Relaxed structures from a DFT study of Ti at the coincidence interface of Cu(111) with N-terminated TiN(111)

They can include metastable forms and reference structures, such as a clean host or a free molecule. Learned potentials proposed many of the starting structures, and made any amorphous part.

A periodic cell (Cu83N36Ti28), relaxed in r2SCAN with the first 30 atoms held:
147
Lattice="7.5849 4.3791 0 -7.5849 4.3791 0 0 0 22.9093" pbc="T T T"
Ti -0.851 1.461 18.439
Ti -3.37 2.925 18.439
Ti 1.687 2.925 18.439
Ti -5.907 4.39 18.439
Ti -0.851 4.391 18.439
Ti 4.206 4.391 18.439
Ti -3.379 5.839 18.439
Ti 1.677 5.84 18.439
Ti -0.841 7.304 18.439
N -5.062 2.926 19.383
N -0.005 2.925 19.383
N 5.052 2.926 19.383
N -0.005 0.006 19.515
N -2.533 1.466 19.525
N 2.523 1.466 19.525
N -2.533 4.385 19.515
N 2.523 4.385 19.515
N -0.005 5.845 19.525
Cu -1.255 0.756 21.129
Cu -2.557 2.927 21.129
Cu 2.499 2.927 21.129
Cu -6.315 5.093 21.129
Cu -3.784 5.135 21.129
Cu -1.259 5.093 21.129
Cu 1.273 5.135 21.129
Cu 3.798 5.093 21.129
Cu -0.029 7.306 21.129
Cu -5.062 2.926 21.278
Cu -0.005 2.925 21.278
Cu 5.052 2.926 21.278
Cu -1.369 2.191 0.301
Cu 1.177 2.18 0.317
Cu 3.688 2.194 0.3
Cu -5.143 4.394 0.31
Cu -2.62 4.382 0.264
Cu -0.086 4.393 0.309
Cu 2.437 4.38 0.264
Cu 4.969 4.394 0.31
Cu 7.492 4.381 0.263
Cu -1.348 6.558 0.316
Cu 1.161 6.572 0.303
Cu 3.706 6.561 0.317
Cu -1.445 3.651 2.348
Cu -0.18 1.454 2.355
Cu 2.351 1.461 2.367
Cu 6.146 3.649 2.355
Cu -3.968 3.652 2.356
Cu 1.089 3.65 2.356
Cu 3.611 3.653 2.352
Cu -2.71 5.836 2.352
Cu -0.175 5.837 2.369
Cu 2.35 5.834 2.355
Cu 4.878 5.838 2.369
Cu 1.082 8.033 2.351
Cu 1.005 0.729 4.417
Cu -2.793 2.919 4.407
Cu -0.261 2.916 4.408
Cu 2.266 2.919 4.41
Cu 4.792 2.92 4.41
Cu -4.056 5.109 4.413
Cu -1.527 5.106 4.407
Cu 1.007 5.102 4.415
Cu 3.533 5.106 4.423
Cu 6.058 5.103 4.412
Cu -0.262 7.295 4.408
Cu 2.267 7.297 4.408
Cu -1.615 2.183 6.451
Cu 0.923 2.19 6.476
Cu 3.435 2.188 6.468
Cu -5.395 4.375 6.477
Cu -2.878 4.377 6.452
Cu -0.341 4.375 6.465
Cu 2.188 4.366 6.472
Cu 4.716 4.374 6.49
Cu 7.247 4.37 6.454
Cu -1.616 6.569 6.461
Cu 0.915 6.556 6.454
Cu 3.449 6.566 6.473
Cu -0.435 1.447 8.482
Cu -4.193 3.641 8.548
Cu -1.708 3.644 8.485
Cu 5.928 3.647 8.547
Cu -2.982 5.835 8.499
Cu -0.467 5.844 8.52
Cu 2.093 5.818 8.5
Cu 0.849 7.987 8.503
Cu 2.069 1.462 8.572
Cu 3.358 3.619 8.555
Cu 0.855 3.651 8.563
Cu 4.618 5.845 8.553
Cu -0.56 2.897 10.438
Cu 0.663 0.612 10.498
Cu 4.621 2.895 10.503
Cu -4.327 5.108 10.546
Cu -1.826 5.061 10.526
Cu 3.258 5.077 10.529
Cu 0.687 5.182 10.51
Cu 2.084 7.282 10.498
Cu 5.77 5.101 10.559
Cu -0.493 7.262 10.726
Cu -3.025 2.891 10.76
Ti 1.872 2.907 11.158
N -2.482 1.458 12.288
N 2.584 1.498 12.276
N 0.156 2.916 12.257
N 2.579 4.338 12.265
N -7.54 4.391 12.298
N -2.482 4.381 12.283
N 0.05 5.832 12.295
N -5.005 2.922 12.351
N -2.499 7.301 12.372
Ti -1.606 2.922 13.316
Ti 5.944 4.386 13.32
Ti -1.64 5.837 13.308
Ti 0.891 7.304 13.299
Ti 0.878 1.423 13.424
Ti -4.169 4.389 13.371
Ti 0.876 4.417 13.417
Ti 3.414 5.833 13.364
Ti 3.468 2.922 13.487
N -3.321 2.922 14.641
N -0.811 1.466 14.656
N 1.719 2.923 14.68
N -5.86 4.373 14.667
N -0.811 4.38 14.653
N 4.255 4.398 14.677
N -3.328 5.827 14.677
N 1.724 5.849 14.665
N -0.805 7.301 14.664
Ti -2.493 1.454 15.872
Ti 2.548 1.471 15.915
Ti -5.043 2.924 15.877
Ti 0.041 2.923 15.9
Ti -7.553 4.386 15.884
Ti -2.491 4.392 15.871
Ti 2.549 4.375 15.914
Ti 0.031 5.84 15.882
Ti -2.505 7.302 15.896
N 0.855 1.461 17.125
N -1.674 2.924 17.11
N 3.388 2.924 17.128
N -4.193 4.38 17.113
N 0.855 4.388 17.123
N 5.917 4.388 17.12
N -1.667 5.841 17.12
N 3.391 5.847 17.113
N 0.858 7.302 17.118

A periodic cell (Cu83N36Ti28), relaxed in r2SCAN with the first 30 atoms held:
147
Lattice="7.5849 4.3791 0 -7.5849 4.3791 0 0 0 22.9093" pbc="T T T"
Ti -0.851 1.461 18.439
Ti -3.37 2.925 18.439
Ti 1.687 2.925 18.439
Ti -5.907 4.39 18.439
Ti -0.851 4.391 18.439
Ti 4.206 4.391 18.439
Ti -3.379 5.839 18.439
Ti 1.677 5.84 18.439
Ti -0.841 7.304 18.439
N -5.062 2.926 19.383
N -0.005 2.925 19.383
N 5.052 2.926 19.383
N -0.005 0.006 19.515
N -2.533 1.466 19.525
N 2.523 1.466 19.525
N -2.533 4.385 19.515
N 2.523 4.385 19.515
N -0.005 5.845 19.525
Cu -1.255 0.756 21.129
Cu -2.557 2.927 21.129
Cu 2.499 2.927 21.129
Cu -6.315 5.093 21.129
Cu -3.784 5.135 21.129
Cu -1.259 5.093 21.129
Cu 1.273 5.135 21.129
Cu 3.798 5.093 21.129
Cu -0.029 7.306 21.129
Cu -5.062 2.926 21.278
Cu -0.005 2.925 21.278
Cu 5.052 2.926 21.278
Cu -0.006 0.004 0.267
Cu -1.283 2.195 0.311
Cu 1.263 2.184 0.311
Cu 3.774 2.194 0.313
Cu -5.056 4.396 0.313
Cu -2.535 4.384 0.267
Cu 0.001 4.394 0.31
Cu 2.522 4.384 0.267
Cu 5.056 4.395 0.313
Cu -1.264 6.563 0.313
Cu 1.245 6.574 0.313
Cu 3.792 6.562 0.313
Cu -2.532 1.466 2.372
Cu -0.007 1.46 2.359
Cu 2.52 1.466 2.372
Cu -6.329 3.657 2.362
Cu -3.794 3.656 2.362
Cu -1.273 3.658 2.358
Cu 1.263 3.656 2.359
Cu 3.783 3.657 2.362
Cu 6.319 3.656 2.361
Cu -2.536 5.839 2.362
Cu -0.006 5.842 2.372
Cu 2.521 5.84 2.363
Cu -1.267 0.736 4.424
Cu 1.257 0.736 4.423
Cu -5.062 2.925 4.427
Cu -2.532 2.926 4.423
Cu -0.004 2.925 4.417
Cu 2.522 2.927 4.424
Cu 5.052 2.925 4.425
Cu -3.804 5.119 4.418
Cu -1.269 5.113 4.424
Cu 1.26 5.113 4.423
Cu 3.795 5.119 4.417
Cu -0.005 7.296 4.417
Cu -3.788 2.197 6.489
Cu -1.272 2.196 6.482
Cu 1.259 2.193 6.482
Cu 3.777 2.2 6.49
Cu -5.068 4.392 6.49
Cu -2.552 4.395 6.458
Cu -0.003 4.386 6.482
Cu 2.542 4.395 6.458
Cu 5.061 4.39 6.49
Cu -1.269 6.563 6.489
Cu 1.255 6.565 6.49
Cu -0.005 8.743 6.458
Cu -0.01 1.425 8.506
Cu -3.801 3.668 8.54
Cu -1.3 3.679 8.508
Cu 1.297 3.67 8.508
Cu 3.799 3.681 8.54
Cu -2.562 5.841 8.54
Cu 2.538 5.841 8.54
Cu -1.251 8.01 8.54
Cu 1.25 8.023 8.54
Cu -2.516 1.474 8.595
Cu 2.506 1.474 8.596
Cu -0.005 5.824 8.595
Cu -5.062 2.923 10.496
Cu 5.052 2.923 10.497
Cu -2.554 2.93 10.632
Ti -0.005 2.922 10.566
Cu 2.575 2.936 10.628
Cu -6.325 5.09 10.633
Cu -1.309 5.148 10.627
Cu 1.277 5.124 10.63
Cu 6.301 5.061 10.626
Cu -3.824 5.105 10.653
Cu 3.792 5.138 10.654
Cu 0.013 7.282 10.654
N -0.008 0.011 12.256
N -2.525 1.467 12.262
N 2.523 1.471 12.262
N -2.525 4.389 12.257
N 2.524 4.38 12.258
N -0.003 5.841 12.262
N -5.059 2.926 12.388
N -0.003 2.927 12.393
N 5.054 2.926 12.391
Ti 3.366 2.927 13.342
Ti -4.214 4.391 13.345
Ti 5.896 4.39 13.341
Ti -1.687 5.845 13.34
Ti 3.37 5.843 13.345
Ti 0.836 7.309 13.344
Ti 0.861 1.43 13.374
Ti -1.731 2.928 13.375
Ti 0.862 4.425 13.372
N -0.845 1.468 14.661
N -3.374 2.926 14.661
N 1.681 2.926 14.662
N -5.902 4.387 14.66
N -0.845 4.385 14.661
N 4.208 4.389 14.664
N -3.376 5.842 14.664
N 1.682 5.846 14.661
N -0.842 7.306 14.664
Ti -0.009 0.011 15.889
Ti -2.526 1.464 15.889
Ti 2.524 1.471 15.889
Ti -5.06 2.927 15.879
Ti -0.003 2.927 15.894
Ti 5.053 2.926 15.884
Ti -2.526 4.389 15.889
Ti 2.525 4.38 15.889
Ti -0.009 5.841 15.889
N 0.841 1.464 17.117
N -1.693 2.926 17.118
N 3.367 2.926 17.119
N -4.217 4.387 17.116
N 0.84 4.389 17.118
N 5.895 4.386 17.119
N -1.689 5.846 17.119
N 3.368 5.844 17.116
N 0.837 7.305 17.116

A periodic cell (Cu83N36Ti28), relaxed in r2SCAN with the first 30 atoms held:
147
Lattice="7.5849 4.3791 0 -7.5849 4.3791 0 0 0 22.9093" pbc="T T T"
Ti -0.851 1.461 18.439
Ti -3.37 2.925 18.439
Ti 1.687 2.925 18.439
Ti -5.907 4.39 18.439
Ti -0.851 4.391 18.439
Ti 4.206 4.391 18.439
Ti -3.379 5.839 18.439
Ti 1.677 5.84 18.439
Ti -0.841 7.304 18.439
N -5.062 2.926 19.383
N -0.005 2.925 19.383
N 5.052 2.926 19.383
N -0.005 0.006 19.515
N -2.533 1.466 19.525
N 2.523 1.466 19.525
N -2.533 4.385 19.515
N 2.523 4.385 19.515
N -0.005 5.845 19.525
Cu -1.255 0.756 21.129
Cu -2.557 2.927 21.129
Cu 2.499 2.927 21.129
Cu -6.315 5.093 21.129
Cu -3.784 5.135 21.129
Cu -1.259 5.093 21.129
Cu 1.273 5.135 21.129
Cu 3.798 5.093 21.129
Cu -0.029 7.306 21.129
Cu -5.062 2.926 21.278
Cu -0.005 2.925 21.278
Cu 5.052 2.926 21.278
Cu -0.003 0.006 0.265
Cu -1.282 2.194 0.312
Cu 1.263 2.185 0.312
Cu 3.776 2.196 0.311
Cu -5.056 4.393 0.312
Cu -2.536 4.386 0.265
Cu 0.002 4.396 0.312
Cu 2.523 4.381 0.265
Cu 5.056 4.396 0.312
Cu -1.265 6.562 0.312
Cu 1.245 6.575 0.312
Cu 3.793 6.564 0.312
Cu -2.534 1.466 2.377
Cu -0.008 1.463 2.361
Cu 2.523 1.466 2.364
Cu -6.328 3.656 2.361
Cu -3.794 3.655 2.36
Cu -1.278 3.662 2.351
Cu 1.262 3.657 2.361
Cu 3.786 3.658 2.361
Cu 6.327 3.66 2.351
Cu -2.534 5.842 2.362
Cu -0.006 5.845 2.377
Cu 2.522 5.833 2.352
Cu -1.263 0.739 4.428
Cu 1.262 0.738 4.412
Cu -2.535 2.929 4.427
Cu -0.019 2.937 4.405
Cu 2.526 2.925 4.412
Cu 5.07 2.936 4.405
Cu -3.797 5.117 4.413
Cu -1.273 5.118 4.428
Cu 1.262 5.111 4.428
Cu 3.789 5.111 4.428
Cu 0.001 7.309 4.428
Cu 2.526 7.287 4.405
Cu 0.008 0.014 6.484
Cu -1.281 2.203 6.488
Cu 1.239 2.209 6.452
Cu 3.811 2.21 6.454
Cu -5.059 4.361 6.452
Cu -2.544 4.393 6.484
Cu -0.013 4.394 6.488
Cu 2.525 4.372 6.484
Cu 5.065 4.394 6.488
Cu -1.256 6.581 6.488
Cu 1.259 6.563 6.488
Cu 3.789 6.562 6.488
Cu -1.27 3.665 8.549
Cu 1.258 3.688 8.55
Cu 2.518 5.839 8.549
Cu 1.234 8.016 8.549
Cu -2.533 1.467 8.585
Cu -0.045 1.453 8.551
Ti 2.523 1.466 8.553
Cu -3.765 3.629 8.552
Cu 3.798 3.697 8.552
Cu 6.325 3.654 8.55
Cu -2.503 5.834 8.552
Cu -0.005 5.845 8.585
Cu 0.019 2.914 10.498
Cu 5.031 2.911 10.5
Cu -5.063 2.951 10.499
Cu -2.49 2.916 10.646
Cu -1.266 5.125 10.648
Cu 1.246 5.113 10.646
Cu 6.284 5.084 10.646
Cu 3.774 5.157 10.646
Cu 0.003 7.294 10.647
Cu 1.232 0.745 10.678
Cu 2.544 2.942 10.679
Cu -3.796 5.089 10.68
N -0.006 0.008 12.262
N -2.531 1.465 12.27
N 2.526 1.465 12.269
N -2.53 4.382 12.262
N 2.528 4.387 12.262
N -0.002 5.845 12.266
N -5.057 2.925 12.397
N -0.003 2.924 12.397
N 5.053 2.927 12.398
Ti -1.694 2.926 13.34
Ti 0.842 4.389 13.335
Ti 5.901 4.392 13.341
Ti -1.687 5.843 13.335
Ti 3.371 5.84 13.341
Ti 0.838 7.306 13.334
Ti 0.842 1.462 13.354
Ti 3.364 2.927 13.355
Ti -4.212 4.39 13.356
N -0.849 1.465 14.664
N -3.372 2.924 14.665
N 1.683 2.926 14.665
N -5.903 4.385 14.664
N -0.847 4.388 14.662
N 4.211 4.388 14.664
N -3.374 5.844 14.665
N 1.68 5.843 14.662
N -0.843 7.304 14.663
Ti -0.002 0.007 15.89
Ti -2.532 1.465 15.89
Ti 2.525 1.466 15.894
Ti -5.062 2.928 15.892
Ti -0.001 2.925 15.892
Ti 5.052 2.923 15.891
Ti -2.533 4.387 15.89
Ti 2.524 4.384 15.89
Ti -0.004 5.845 15.892
N 0.84 1.464 17.12
N -1.692 2.925 17.117
N 3.365 2.925 17.119
N -4.217 4.387 17.119
N 0.839 4.388 17.118
N 5.896 4.388 17.117
N -1.688 5.844 17.119
N 3.369 5.844 17.118
N 0.836 7.304 17.119

A slab (Cu84N36Ti28), relaxed in r2SCAN with the first 30 atoms held:
148
Lattice="7.5849 4.3791 0 -7.5849 4.3791 0 0 0 34.14" pbc="T T F"
Ti -0.851 1.46 12.562
Ti -3.37 2.925 12.562
Ti 1.687 2.925 12.562
Ti -5.908 4.39 12.562
Ti -0.851 4.39 12.562
Ti 4.206 4.39 12.562
Ti -3.38 5.839 12.562
Ti 1.677 5.839 12.562
Ti -0.842 7.304 12.562
N -5.062 2.925 13.506
N -0.005 2.925 13.506
N 5.052 2.925 13.506
N -0.005 0.006 13.638
N -2.534 1.465 13.649
N 2.523 1.465 13.649
N -2.534 4.385 13.638
N 2.523 4.385 13.638
N -0.005 5.844 13.649
Cu -1.256 0.756 15.253
Cu -2.558 2.927 15.253
Cu 2.499 2.927 15.253
Cu -6.316 5.093 15.253
Cu -3.784 5.134 15.253
Cu -1.259 5.093 15.253
Cu 1.273 5.135 15.253
Cu 3.798 5.093 15.253
Cu -0.029 7.306 15.253
Cu -5.062 2.925 15.401
Cu -0.005 2.925 15.401
Cu 5.052 2.925 15.401
Ti 1.683 2.925 5.426
N 2.463 1.57 6.389
N 0.118 2.924 6.39
N 2.464 4.279 6.389
N 0.013 0.033 6.524
N -2.539 1.475 6.466
N -5.048 2.925 6.468
N 5.019 2.925 6.525
N -2.539 4.374 6.466
N 0.013 5.816 6.524
Ti -1.704 2.925 7.322
Ti -4.21 4.371 7.324
Ti 5.894 4.388 7.328
Ti -1.691 5.841 7.328
Ti 3.375 5.857 7.324
Ti 0.843 7.304 7.329
Ti 0.794 1.386 7.557
Ti 3.458 2.924 7.558
Ti 0.794 4.463 7.557
N -3.374 2.925 8.74
N -0.858 1.478 8.786
N -5.887 4.384 8.787
N -0.857 4.371 8.786
N 4.202 4.401 8.786
N -3.383 5.827 8.786
N 1.698 5.845 8.786
N -0.846 7.304 8.82
N 1.683 2.925 8.852
Ti 2.519 1.474 10.046
Ti 0.007 2.924 10.044
Ti 5.064 2.924 10.017
Ti -2.521 4.403 9.973
Ti 2.519 4.375 10.045
Ti 7.575 4.373 10.018
Ti 5.064 5.824 9.973
Ti -0.009 5.854 10.018
Ti 2.502 7.303 9.976
N 0.835 1.46 11.247
N -1.698 2.924 11.226
N 3.372 2.924 11.246
N -4.214 4.377 11.226
N 0.835 4.389 11.247
N 5.891 4.39 11.246
N -1.693 5.838 11.246
N 3.372 5.851 11.226
N 0.845 7.303 11.246
Cu -0.005 0.006 17.307
Cu -2.533 4.385 17.307
Cu 2.523 4.385 17.306
Cu -1.282 2.195 17.353
Cu 1.265 2.185 17.353
Cu 3.776 2.196 17.353
Cu -5.055 4.396 17.353
Cu 0.002 4.396 17.353
Cu 5.059 4.396 17.353
Cu -1.263 6.564 17.353
Cu 1.247 6.575 17.353
Cu 3.793 6.564 17.353
Cu -2.534 1.466 19.422
Cu -0.007 1.461 19.408
Cu 2.523 1.465 19.422
Cu -6.329 3.658 19.408
Cu -3.793 3.656 19.407
Cu -1.272 3.658 19.407
Cu 1.264 3.656 19.408
Cu 3.784 3.658 19.407
Cu 6.32 3.656 19.407
Cu -2.535 5.84 19.408
Cu -0.005 5.845 19.422
Cu 2.522 5.839 19.408
Cu -1.267 0.736 21.479
Cu 1.259 0.736 21.479
Cu -5.06 2.926 21.47
Cu -2.532 2.927 21.479
Cu -0.003 2.926 21.47
Cu 2.525 2.926 21.479
Cu 5.053 2.926 21.47
Cu -3.795 5.115 21.479
Cu -1.269 5.115 21.479
Cu 1.261 5.115 21.479
Cu 3.788 5.115 21.48
Cu -0.003 7.306 21.479
Cu -0.004 0.006 23.543
Cu -3.797 2.196 23.542
Cu -1.267 2.196 23.541
Cu 1.26 2.196 23.542
Cu 3.79 2.196 23.542
Cu -5.06 4.385 23.542
Cu -2.532 4.385 23.543
Cu -0.004 4.385 23.542
Cu 2.524 4.385 23.543
Cu 5.053 4.385 23.542
Cu -1.269 6.575 23.542
Cu 1.261 6.575 23.542
Cu -2.529 1.468 25.601
Cu -0.001 1.467 25.602
Cu 2.527 1.468 25.601
Cu -6.322 3.657 25.602
Cu -3.794 3.657 25.602
Cu -1.265 3.657 25.602
Cu 1.263 3.657 25.602
Cu 3.792 3.657 25.602
Cu 6.32 3.657 25.602
Cu -2.529 5.846 25.602
Cu -0.001 5.847 25.601
Cu 2.527 5.846 25.602
Cu -1.267 0.736 27.642
Cu 1.262 0.736 27.643
Cu -5.059 2.926 27.643
Cu -2.531 2.926 27.643
Cu -0.002 2.926 27.643
Cu 2.526 2.926 27.643
Cu 5.054 2.926 27.643
Cu -3.795 5.116 27.643
Cu -1.267 5.116 27.643
Cu 1.261 5.116 27.643
Cu 3.79 5.116 27.643
Cu -0.002 7.305 27.643

A slab (Cu83N36Ti28), relaxed in r2SCAN with the first 30 atoms held:
147
Lattice="7.5849 4.3791 0 -7.5849 4.3791 0 0 0 34.14" pbc="T T F"
Ti -0.851 1.46 12.562
Ti -3.37 2.925 12.562
Ti 1.687 2.925 12.562
Ti -5.908 4.39 12.562
Ti -0.851 4.39 12.562
Ti 4.206 4.39 12.562
Ti -3.38 5.839 12.562
Ti 1.677 5.839 12.562
Ti -0.842 7.304 12.562
N -5.062 2.925 13.506
N -0.005 2.925 13.506
N 5.052 2.925 13.506
N -0.005 0.006 13.638
N -2.534 1.465 13.649
N 2.523 1.465 13.649
N -2.534 4.385 13.638
N 2.523 4.385 13.638
N -0.005 5.844 13.649
Cu -1.256 0.756 15.253
Cu -2.558 2.927 15.253
Cu 2.499 2.927 15.253
Cu -6.316 5.093 15.253
Cu -3.784 5.134 15.253
Cu -1.259 5.093 15.253
Cu 1.273 5.135 15.253
Cu 3.798 5.093 15.253
Cu -0.029 7.306 15.253
Cu -5.062 2.925 15.401
Cu -0.005 2.925 15.401
Cu 5.052 2.925 15.401
N -0.005 0.006 6.501
N -2.533 1.465 6.502
N 2.523 1.465 6.501
N -5.062 2.925 6.501
N -0.005 2.925 6.501
N 5.051 2.925 6.502
N -2.533 4.385 6.502
N 2.523 4.385 6.501
N -0.005 5.845 6.502
Ti 0.838 1.466 7.309
Ti -1.691 2.925 7.309
Ti 3.366 2.925 7.309
Ti -4.219 4.385 7.309
Ti 0.838 4.385 7.309
Ti 5.894 4.385 7.309
Ti -1.691 5.845 7.309
Ti 3.366 5.845 7.309
Ti 0.838 7.304 7.309
N -0.848 1.464 8.846
N -3.375 2.925 8.846
N 1.681 2.925 8.846
N -5.905 4.385 8.846
N -0.848 4.385 8.846
N 4.208 4.385 8.846
N -3.377 5.844 8.846
N 1.68 5.844 8.846
N -0.847 7.304 8.846
Ti -0.005 0.005 9.992
Ti -2.533 1.464 9.992
Ti 2.524 1.464 9.992
Ti -5.061 2.924 9.994
Ti -0.005 2.924 9.994
Ti 5.052 2.924 9.993
Ti -2.533 4.384 9.992
Ti 2.524 4.384 9.991
Ti -0.005 5.844 9.992
N 0.838 1.465 11.237
N -1.69 2.924 11.236
N 3.366 2.925 11.236
N -4.219 4.384 11.236
N 0.838 4.384 11.236
N 5.894 4.384 11.237
N -1.69 5.844 11.236
N 3.366 5.844 11.237
N 0.838 7.303 11.236
Cu -0.006 0.006 17.308
Cu -2.533 4.383 17.308
Cu 2.524 4.385 17.309
Cu -1.28 2.196 17.353
Cu 1.264 2.182 17.355
Cu 3.772 2.197 17.352
Cu -5.055 4.396 17.353
Cu 0 4.396 17.355
Cu 5.057 4.395 17.354
Cu -1.263 6.562 17.354
Cu 1.246 6.572 17.352
Cu 3.792 6.562 17.354
Cu -2.531 1.467 19.419
Cu -0.008 1.46 19.411
Cu 2.522 1.464 19.424
Cu -3.794 3.655 19.407
Cu -1.274 3.657 19.411
Cu 1.262 3.655 19.406
Cu 3.782 3.657 19.41
Cu 6.319 3.655 19.407
Cu -2.54 5.841 19.403
Cu -0.007 5.844 19.424
Cu 2.52 5.838 19.41
Cu 1.254 8.032 19.402
Cu -1.264 0.737 21.483
Cu -5.059 2.921 21.473
Cu -2.529 2.928 21.482
Cu -0.003 2.926 21.472
Cu 2.524 2.927 21.48
Cu 5.05 2.929 21.473
Cu -6.324 5.106 21.472
Cu -3.798 5.116 21.482
Cu -1.276 5.12 21.471
Cu 1.261 5.114 21.48
Cu 3.794 5.119 21.471
Cu -0.003 7.303 21.482
Cu -3.793 2.196 23.541
Cu 1.257 2.184 23.539
Cu -5.065 4.376 23.54
Cu -2.54 4.389 23.543
Cu -0.015 4.388 23.539
Cu 2.53 4.388 23.541
Cu 5.055 4.388 23.542
Cu 7.581 4.377 23.543
Cu -1.278 6.575 23.54
Cu -1.263 2.199 23.553
Cu 3.78 2.199 23.551
Cu 1.259 6.566 23.551
Cu -0.027 1.44 25.619
Cu -1.303 3.648 25.619
Cu -6.326 3.659 25.609
Cu -3.797 3.654 25.598
Cu 3.819 3.65 25.619
Cu 6.315 3.656 25.598
Cu -5.04 5.818 25.616
Cu -2.53 5.842 25.609
Cu 5.047 5.842 25.61
Cu -0.017 5.877 25.616
Cu 2.535 5.874 25.619
Ti 1.257 3.654 25.728
Cu 1.259 0.749 27.652
Cu -5.065 2.947 27.658
Cu -2.553 2.911 27.66
Cu -3.779 5.104 27.656
Cu -1.258 5.107 27.652
Cu 3.774 5.107 27.655
Cu 6.293 5.104 27.66
Cu -2.516 7.291 27.658
Cu -0.005 7.326 27.656
Cu -0.026 2.913 27.777
Cu 2.541 2.912 27.775
Cu 1.257 5.136 27.775

A slab (Cu83N36Ti28), relaxed in r2SCAN with the first 30 atoms held:
147
Lattice="7.5849 4.3791 0 -7.5849 4.3791 0 0 0 34.14" pbc="T T F"
Ti -0.851 1.46 12.562
Ti -3.37 2.925 12.562
Ti 1.687 2.925 12.562
Ti -5.908 4.39 12.562
Ti -0.851 4.39 12.562
Ti 4.206 4.39 12.562
Ti -3.38 5.839 12.562
Ti 1.677 5.839 12.562
Ti -0.842 7.304 12.562
N -5.062 2.925 13.506
N -0.005 2.925 13.506
N 5.052 2.925 13.506
N -0.005 0.006 13.638
N -2.534 1.465 13.649
N 2.523 1.465 13.649
N -2.534 4.385 13.638
N 2.523 4.385 13.638
N -0.005 5.844 13.649
Cu -1.256 0.756 15.253
Cu -2.558 2.927 15.253
Cu 2.499 2.927 15.253
Cu -6.316 5.093 15.253
Cu -3.784 5.134 15.253
Cu -1.259 5.093 15.253
Cu 1.273 5.135 15.253
Cu 3.798 5.093 15.253
Cu -0.029 7.306 15.253
Cu -5.062 2.925 15.401
Cu -0.005 2.925 15.401
Cu 5.052 2.925 15.401
Ti 1.683 2.925 5.425
N 2.463 1.571 6.389
N 0.118 2.925 6.389
N 2.463 4.279 6.389
N 0.013 0.034 6.524
N -2.539 1.476 6.466
N -5.048 2.925 6.467
N 5.019 2.925 6.525
N -2.539 4.374 6.466
N 0.013 5.816 6.524
Ti -1.704 2.925 7.322
Ti -4.21 4.371 7.324
Ti 5.893 4.388 7.327
Ti -1.691 5.841 7.327
Ti 3.375 5.857 7.324
Ti 0.843 7.304 7.328
Ti 0.794 1.387 7.556
Ti 3.457 2.925 7.558
Ti 0.793 4.463 7.556
N -3.374 2.925 8.74
N -0.858 1.479 8.785
N -5.887 4.384 8.787
N -0.858 4.372 8.786
N 4.202 4.402 8.786
N -3.383 5.828 8.786
N 1.698 5.845 8.786
N -0.847 7.304 8.82
N 1.683 2.925 8.852
Ti 2.518 1.474 10.046
Ti 0.007 2.925 10.044
Ti 5.064 2.924 10.017
Ti -2.522 4.404 9.973
Ti 2.518 4.376 10.045
Ti 7.575 4.374 10.018
Ti 5.064 5.825 9.973
Ti -0.01 5.855 10.018
Ti 2.502 7.304 9.976
N 0.835 1.46 11.247
N -1.698 2.924 11.226
N 3.371 2.924 11.246
N -4.214 4.377 11.226
N 0.835 4.389 11.247
N 5.891 4.39 11.246
N -1.693 5.838 11.246
N 3.372 5.851 11.226
N 0.844 7.304 11.246
Cu -0.006 0.006 17.307
Cu -2.533 4.384 17.306
Cu 2.522 4.385 17.307
Cu -1.283 2.195 17.352
Cu 1.265 2.185 17.354
Cu 3.775 2.196 17.354
Cu -5.055 4.396 17.353
Cu 0.002 4.395 17.353
Cu 5.058 4.395 17.354
Cu -1.264 6.563 17.353
Cu 1.246 6.575 17.352
Cu 3.792 6.564 17.353
Cu -2.536 1.466 19.422
Cu -0.008 1.461 19.407
Cu 2.523 1.467 19.425
Cu -6.33 3.659 19.406
Cu -3.792 3.658 19.407
Cu -1.272 3.657 19.406
Cu 1.264 3.656 19.41
Cu 3.783 3.658 19.41
Cu 6.319 3.656 19.407
Cu -2.535 5.84 19.408
Cu -0.004 5.845 19.422
Cu 2.522 5.84 19.408
Cu -1.27 0.735 21.475
Cu 1.258 0.739 21.48
Cu -5.06 2.93 21.466
Cu -2.532 2.927 21.476
Cu -0.002 2.925 21.472
Cu 2.525 2.927 21.486
Cu 5.052 2.926 21.472
Cu -3.794 5.117 21.481
Cu -1.266 5.114 21.475
Cu 1.263 5.116 21.481
Cu 3.786 5.116 21.481
Cu -0.004 7.307 21.476
Cu -0.007 0.009 23.538
Cu -3.798 2.201 23.537
Cu -1.266 2.194 23.536
Cu -5.059 4.395 23.541
Cu -2.527 4.389 23.539
Cu 0.005 4.383 23.541
Cu 5.048 4.383 23.541
Cu -1.267 6.573 23.536
Cu 1.265 6.58 23.537
Cu 1.264 2.2 23.551
Cu 3.789 2.199 23.552
Cu 2.526 4.385 23.553
Cu -2.53 1.466 25.586
Cu 0.007 1.474 25.598
Cu 2.527 1.492 25.637
Cu 1.284 3.647 25.638
Cu 3.771 3.647 25.636
Cu -6.32 3.66 25.588
Cu -3.797 3.66 25.588
Cu -1.262 3.659 25.588
Cu 6.316 3.659 25.587
Cu -0.001 5.845 25.587
Cu 2.526 5.838 25.598
Cu -2.539 5.852 25.598
Cu -1.27 0.736 27.634
Cu -5.06 2.93 27.637
Cu -2.531 2.927 27.642
Cu -0.026 2.926 27.608
Cu -6.337 5.097 27.608
Cu -3.782 5.097 27.61
Cu -1.265 5.115 27.637
Cu 1.251 5.138 27.61
Cu 3.8 5.138 27.607
Cu -2.508 7.305 27.608
Cu -0.003 7.306 27.642
